Relaxed point defects in MnCoS2 (I-42d)

Each is one defect in a periodic cell, named by the atoms that it adds and removes. Nearby atoms may have rearranged, and its site needn't be the most stable one. Unless it was free, the lattice is the bulk crystal's, which may come from another functional.

One S vacancy (Co16Mn16S31, net moment 34 μB), relaxed in r2SCAN:
63
Lattice="-10.7496 0 0 5.3748 5.3748 10.7678 0 21.4993 21.5355" pbc="T T T"
S -3.934 1.344 1.346
Mn -5.339 2.655 2.732
Co -10.726 5.383 5.394
Co -5.345 5.374 5.393
S -1.229 4.008 6.706
S -6.604 4.054 6.753
Mn -8.081 5.407 8.042
Mn -2.657 5.391 8.018
Co -0.018 8.048 8.08
S -6.729 6.841 9.405
S -1.351 6.783 9.4
S -9.428 9.32 9.424
S -4.067 9.309 9.407
Co -2.104 8.721 10.217
Mn 0.036 5.407 10.728
Co 2.659 8.062 10.754
Mn -0.026 10.735 10.783
S -6.829 9.446 12.051
S -9.338 12.093 12.114
S -3.907 12.093 12.114
S -1.397 9.394 12.198
Co -8.072 10.766 13.458
Co -2.643 10.772 13.46
Mn -5.336 13.405 13.473
Mn 5.019 8.442 13.828
S -3.952 9.52 14.843
S 1.381 9.49 14.822
S -6.709 11.992 14.806
S -1.314 12.003 14.825
Mn -8.062 13.442 16.131
Mn -2.667 13.463 16.128
Co -5.37 16.107 16.177
S -4.112 12.126 17.481
S 1.267 12.11 17.49
S -6.639 14.77 17.488
S -1.264 14.791 17.507
S -9.486 17.435 17.514
S -4.108 17.451 17.505
Co 0.005 13.455 18.819
Mn -2.687 16.119 18.864
Mn 2.708 16.099 18.867
S -6.689 17.559 20.171
S -1.334 17.569 20.19
S -9.327 20.042 20.152
S -3.994 20.071 20.173
Mn -0.355 21.12 21.167
Mn 0.039 16.157 21.522
Co -8.018 18.789 21.536
Co -2.697 18.796 21.537
S -6.772 20.167 22.797
S -1.455 20.115 22.944
Mn -5.401 18.827 24.212
Co -2.716 21.499 24.242
Co 3.27 20.841 24.779
S -4.054 20.242 25.572
S 1.308 20.253 25.588
S -1.354 22.721 25.59
S -6.726 22.778 25.595
Co -5.392 21.514 26.915
Mn -2.706 24.154 26.954
Mn 2.718 24.171 26.977
Co -5.351 24.179 29.601
Co 0.03 24.188 29.603
